Relaxed point defects in Sr3Ga3SbSi2O14 (P321)

Each is one defect in a periodic cell, named by the atoms that it adds and removes. Nearby atoms may have rearranged, and its site needn't be the most stable one. Unless it was free, the lattice is the bulk crystal's, which may come from another functional.

One interstitial Li atom (Ga9LiO42Sb3Si6Sr9, charge +1), loosely relaxed in r2SCAN:
70
Lattice="8.2861 0 -5.0906 -4.143 7.176 -5.0906 4.143 7.176 5.0906" pbc="T T T"
Ga 5.019 8.98 -7.769
Ga 2.135 7.17 -7.711
Ga 5.017 5.298 -7.562
O 1.069 8.445 -6.863
O 6.767 9.195 -6.939
O 4.585 3.747 -6.695
O 2.983 6.205 -6.392
O 5.668 6.505 -6.303
O 4.054 8.798 -6.226
Sr -0.454 7.223 -5.342
Sr 2.403 4.013 -5.152
Sr 6.485 11.216 -5.182
Sr 6.538 3.116 -5.116
Sb 4.171 7.176 -5.121
Sr 2.36 10.275 -5.134
Sr 7.804 7.201 -4.933
O 4.198 2.381 -4.03
O 4.005 5.568 -3.989
O -2.559 7.809 -3.961
O 2.769 8.032 -4.013
O 0.063 9.585 -4.018
O 8.14 12.737 -3.966
O 5.588 7.828 -3.923
O 8.27 9.582 -3.944
O 7.25 0.998 -3.823
O 8.856 3.438 -3.447
O 6.817 5.045 -3.402
O 4.79 10.597 -3.386
O 2.667 12.115 -3.379
O 5.048 13.205 -3.417
O 0.713 3.533 -3.326
O 9.246 5.99 -3.347
O -1.591 4.828 -3.24
O 0.55 6.225 -3.225
Si 8.297 4.808 -2.723
Si 4.178 11.975 -2.731
Ga 1.092 1.852 -2.58
Si -0.063 4.802 -2.631
Ga 5.177 5.408 -2.583
Li -1.369 7.207 -2.566
Ga 5.18 8.974 -2.551
Ga 2.005 7.238 -2.549
Si 4.212 2.403 -2.436
Si -0.024 9.591 -2.423
Si 8.272 9.528 -2.345
O 2.746 2.103 -1.74
O 4.702 3.81 -1.746
O 9.256 8.393 -1.691
O 0.934 8.482 -1.665
O 6.799 9.233 -1.679
O 0.409 11.01 -1.719
O -0.056 1.589 -1.172
O 2.792 6.284 -1.199
O 5.555 6.527 -1.186
O 3.946 8.806 -1.211
O 1.51 13.615 -1.189
O 8.285 4.759 -1.126
O 11.138 6.296 -1.131
O 4.21 12.005 -1.13
O 0.003 4.778 -1.033
Sr 2.384 4.073 -0.063
Sb 4.109 7.221 -0.035
Sr 7.695 7.171 -0.049
Sr 2.279 10.329 -0.041
Sb 0.094 14.324 -0.032
O 3.965 5.639 1.15
O 5.578 7.905 1.11
O 2.816 8.155 1.139
Ga 5.172 5.368 2.494
Ga 2.127 7.202 2.548

One interstitial Li atom (Ga9LiO42Sb3Si6Sr9, charge -1), loosely relaxed in r2SCAN:
70
Lattice="8.2861 0 -5.0906 -4.143 7.176 -5.0906 4.143 7.176 5.0906" pbc="T T T"
Ga 4.997 8.945 -7.766
Ga 2.245 6.961 -7.74
Ga 4.913 5.206 -7.586
O 6.796 9.204 -6.869
O 4.758 3.643 -6.622
O 5.46 6.564 -6.42
O 4.11 8.912 -6.135
O 2.576 6.407 -5.993
Sr -0.287 7.211 -5.458
Sr 6.492 11.237 -5.174
Sr 2.357 3.998 -5.111
Sb -3.796 7.07 -5.131
Sb 4.091 7.249 -5.092
Sr 2.326 10.315 -5.135
Sr 6.612 2.998 -5.027
Sr 7.734 7.212 -4.997
O 4.217 2.426 -4.073
O 3.99 5.605 -3.986
O -2.32 8.08 -4.049
O 0.126 9.653 -3.954
O 5.599 7.832 -3.946
O 2.834 8.165 -3.866
O 8.377 9.543 -3.902
O 7.433 0.989 -3.648
O 8.917 3.478 -3.379
O 6.82 5.011 -3.424
O 9.19 6.04 -3.426
O 4.815 10.637 -3.378
O 0.598 3.454 -3.27
O -1.662 4.929 -3.306
O 0.575 6.167 -3.262
O 2.565 11.943 -3.303
O 7.423 12.538 -3.272
O 4.798 13.31 -3.267
Si -0.127 4.779 -2.652
Si 8.306 4.852 -2.732
Li -1.427 7.162 -2.676
Si 4.077 11.941 -2.687
Ga 5.189 5.421 -2.625
Ga 5.194 8.992 -2.58
Si 4.262 2.424 -2.477
Ga 1.997 7.217 -2.549
Si 0.001 9.594 -2.361
Si 8.34 9.483 -2.302
O 5.28 1.31 -1.871
O 2.779 2.201 -1.793
O 4.739 3.837 -1.777
O 6.83 9.255 -1.7
O 9.273 8.287 -1.647
O 0.93 8.437 -1.637
O 0.479 10.99 -1.617
O 5.589 6.591 -1.287
O 3.926 8.785 -1.278
O 2.805 6.235 -1.238
O -0.097 1.537 -1.148
O -0.131 4.83 -1.053
O 8.296 4.888 -1.13
O 4.129 11.89 -1.077
Sb 4.13 7.207 -0.104
Sr 2.415 4.003 -0.047
Sr 7.657 7.199 -0.009
Sr 2.359 10.253 -0.022
O 4.121 5.554 0.948
O 5.57 8.09 0.913
O 2.826 8.083 1.091
Ga 5.038 5.408 2.538
Ga 2.148 7.154 2.518
Ga 5.279 8.834 2.567
O 5.838 6.858 3.39
O 3.127 6.055 3.56

One interstitial Li atom (Ga9LiO42Sb3Si6Sr9, atomic moments summing to 0.8 μB), loosely relaxed in r2SCAN:
70
Lattice="8.2861 0 -5.0906 -4.143 7.176 -5.0906 4.143 7.176 5.0906" pbc="T T T"
Ga 5.015 8.971 -7.764
Ga 2.2 7.115 -7.745
Ga 5 5.272 -7.552
O 1.064 8.417 -6.89
O 6.788 9.215 -6.894
O 4.611 3.72 -6.66
O 2.862 6.253 -6.25
O 5.629 6.489 -6.293
O 4.113 8.831 -6.163
Sr -0.434 7.217 -5.364
Sr 6.474 11.219 -5.191
Sr 6.546 3.103 -5.101
Sr 2.404 4.002 -5.138
Sb 4.157 7.186 -5.095
Sr 2.357 10.267 -5.148
Sr 7.787 7.222 -4.955
O 4.192 2.383 -4.042
O 3.993 5.57 -3.962
O 2.791 8.07 -3.963
O 0.089 9.608 -3.99
O 5.603 7.808 -3.907
O -2.467 7.856 -3.94
O 8.297 9.586 -3.93
O 7.298 1.116 -3.716
O 7.888 12.786 -3.733
O 8.924 3.466 -3.418
O 6.816 5.008 -3.412
O 9.199 6.027 -3.375
O 4.813 10.6 -3.39
O 2.664 12.061 -3.403
O 5.002 13.222 -3.393
O 0.683 3.538 -3.349
O -1.613 4.86 -3.263
O 0.541 6.231 -3.225
Si 8.302 4.82 -2.728
Si 4.164 11.961 -2.733
Ga 1.086 1.832 -2.586
Si -0.078 4.803 -2.643
Ga 5.187 5.387 -2.585
Li -1.382 7.153 -2.582
Ga 5.183 8.975 -2.56
Ga 2.007 7.234 -2.54
Si 4.224 2.383 -2.447
Si -0.009 9.595 -2.394
Si 8.28 9.519 -2.331
O 2.741 2.134 -1.759
O 4.723 3.788 -1.753
O 9.246 8.366 -1.682
O 6.799 9.241 -1.682
O 0.461 11.008 -1.685
O 0.946 8.476 -1.644
O 1.587 13.755 -1.37
O -0.141 1.63 -1.251
O 11.165 6.192 -1.248
O 2.799 6.253 -1.215
O 5.57 6.515 -1.202
O 3.932 8.779 -1.245
O 8.273 4.787 -1.13
O 4.179 11.957 -1.129
O -0.017 4.789 -1.046
Sr 2.395 4.051 -0.062
Sb 4.116 7.203 -0.059
Sb 0.109 14.332 -0.053
Sr 7.686 7.166 -0.038
Sr 2.327 10.293 -0.038
O 5.574 7.98 1.03
O 4.014 5.603 1.092
O 2.798 8.115 1.099
Ga 5.174 5.36 2.487
Ga 2.122 7.193 2.535
